Relaxed structures: CdAlSbS

In CdAlSbS, a fraction x of the S atoms was replaced by O. Every composition used one cell of 12 atoms with 3 of these sites, and the atoms and the lattice relaxed.

CdAlSbS (started in R3m), relaxed in HISS:
{"group": "Cm", "cell": {"a": 7.382, "b": 4.262, "c": 7.282, "beta": 109.75}, "sites": [["Al", "2a", 0.4883, 0, 0.4649], ["Cd", "2a", 0.5, 0.5, 0.0001], ["S", "2a", 0.3773, 0, 0.1319], ["Sb", "2a", 0.3656, 0.5, 0.5967]]}

Cd3Al3Sb3S2O (Cm), relaxed in PBEsol:
{"group": "Cm", "cell": {"a": 7.239, "b": 12.586, "c": 7.022, "beta": 109.7}, "sites": [["Al", "2a", 0.4711, 0, 0.4165], ["Al", "4b", 0.488, 0.3326, 0.4675], ["Cd", "2a", 0.0333, 0, 0.0151], ["Cd", "4b", 0.492, 0.1484, 0.0135], ["O", "2a", 0.3824, 0, 0.1457], ["S", "4b", 0.376, 0.3307, 0.1235], ["Sb", "2a", 0.3578, 0.5, 0.598], ["Sb", "4b", 0.3686, 0.1604, 0.5982]]}

Cd3Al3Sb3S2O (Cm), relaxed in HSE06:
{"group": "Cm", "cell": {"a": 7.3, "b": 12.665, "c": 7.063, "beta": 109.87}, "sites": [["Al", "2a", 0.4721, 0, 0.418], ["Al", "4b", 0.489, 0.3326, 0.4688], ["Cd", "2a", 0.0298, 0, 0.0129], ["Cd", "4b", 0.491, 0.1484, 0.0114], ["O", "2a", 0.385, 0, 0.1503], ["S", "4b", 0.3764, 0.3307, 0.1267], ["Sb", "2a", 0.3585, 0.5, 0.5951], ["Sb", "4b", 0.3676, 0.1608, 0.5954]]}

Cd3Al3Sb3S2O (Cm), relaxed in HISS:
{"group": "Cm", "cell": {"a": 7.264, "b": 12.597, "c": 7.033, "beta": 109.88}, "sites": [["Al", "2a", 0.4724, 0, 0.4184], ["Al", "4b", 0.4891, 0.3325, 0.4689], ["Cd", "2a", 0.0301, 0, 0.0126], ["Cd", "4b", 0.4907, 0.1482, 0.011], ["O", "2a", 0.3852, 0, 0.1506], ["S", "4b", 0.3763, 0.3307, 0.1267], ["Sb", "2a", 0.3587, 0.5, 0.5952], ["Sb", "4b", 0.3676, 0.1608, 0.5955]]}

Cd3Al3Sb3SO2 (Cm), relaxed in PBEsol:
{"group": "Cm", "cell": {"a": 7.114, "b": 12.346, "c": 6.835, "beta": 109.94}, "sites": [["Al", "2a", 0.4872, 0, 0.4665], ["Al", "4b", 0.4713, 0.3342, 0.4183], ["Cd", "2a", 0.4797, 0.5, 0.0271], ["Cd", "4b", 0.0263, 0.3145, 0.0271], ["O", "4b", 0.3814, 0.3356, 0.1415], ["S", "2a", 0.3746, 0, 0.1158], ["Sb", "2a", 0.372, 0.5, 0.6003], ["Sb", "4b", 0.3611, 0.1729, 0.5987]]}

Cd3Al3Sb3SO2 (Cm), relaxed in HSE06:
{"group": "Cm", "cell": {"a": 7.186, "b": 12.475, "c": 6.843, "beta": 110.08}, "sites": [["Al", "2a", 0.4883, 0, 0.4685], ["Al", "4b", 0.4729, 0.3342, 0.4215], ["Cd", "2a", 0.4786, 0.5, 0.0243], ["Cd", "4b", 0.0237, 0.3142, 0.0244], ["O", "4b", 0.3838, 0.3356, 0.1466], ["S", "2a", 0.3745, 0, 0.1183], ["Sb", "2a", 0.3695, 0.5, 0.5957], ["Sb", "4b", 0.361, 0.1722, 0.5945]]}

Cd3Al3Sb3SO2 (Cm), relaxed in HISS:
{"group": "Cm", "cell": {"a": 7.161, "b": 12.412, "c": 6.811, "beta": 110.2}, "sites": [["Al", "2a", 0.4888, 0, 0.4695], ["Al", "4b", 0.4734, 0.3342, 0.4226], ["Cd", "2a", 0.4778, 0.5, 0.0231], ["Cd", "4b", 0.0231, 0.314, 0.0232], ["O", "4b", 0.3842, 0.3356, 0.1472], ["S", "2a", 0.3744, 0, 0.1188], ["Sb", "2a", 0.3691, 0.5, 0.5952], ["Sb", "4b", 0.3611, 0.1721, 0.5941]]}

CdAlSbO (Cm), relaxed in r2SCAN:
{"group": "Cm", "cell": {"a": 7.048, "b": 4.066, "c": 6.714, "beta": 110.55}, "sites": [["Al", "2a", 0.4731, 0, 0.4194], ["Cd", "2a", 0.0123, 0, 0.0371], ["O", "2a", 0.38, 0, 0.1401], ["Sb", "2a", 0.3657, 0.5, 0.597]]}

CdAlSbO (Cm), relaxed in PBEsol:
{"group": "Cm", "cell": {"a": 6.949, "b": 4.008, "c": 6.751, "beta": 110.16}, "sites": [["Al", "2a", 0.4718, 0, 0.4151], ["Cd", "2a", 0.0127, 0, 0.0389], ["O", "2a", 0.3789, 0, 0.1369], ["Sb", "2a", 0.3677, 0.5, 0.6027]]}

CdAlSbO (Cm), relaxed in HSE06:
{"group": "Cm", "cell": {"a": 7.085, "b": 4.086, "c": 6.686, "beta": 110.77}, "sites": [["Al", "2a", 0.474, 0, 0.4219], ["Cd", "2a", 0.0118, 0, 0.0357], ["O", "2a", 0.3804, 0, 0.1412], ["Sb", "2a", 0.365, 0.5, 0.5948]]}

CdAlSbO (Cm), relaxed in HISS:
{"group": "Cm", "cell": {"a": 7.051, "b": 4.073, "c": 6.646, "beta": 110.66}, "sites": [["Al", "2a", 0.4741, 0, 0.4229], ["Cd", "2a", 0.0117, 0, 0.0343], ["O", "2a", 0.3807, 0, 0.1421], ["Sb", "2a", 0.3646, 0.5, 0.5943]]}
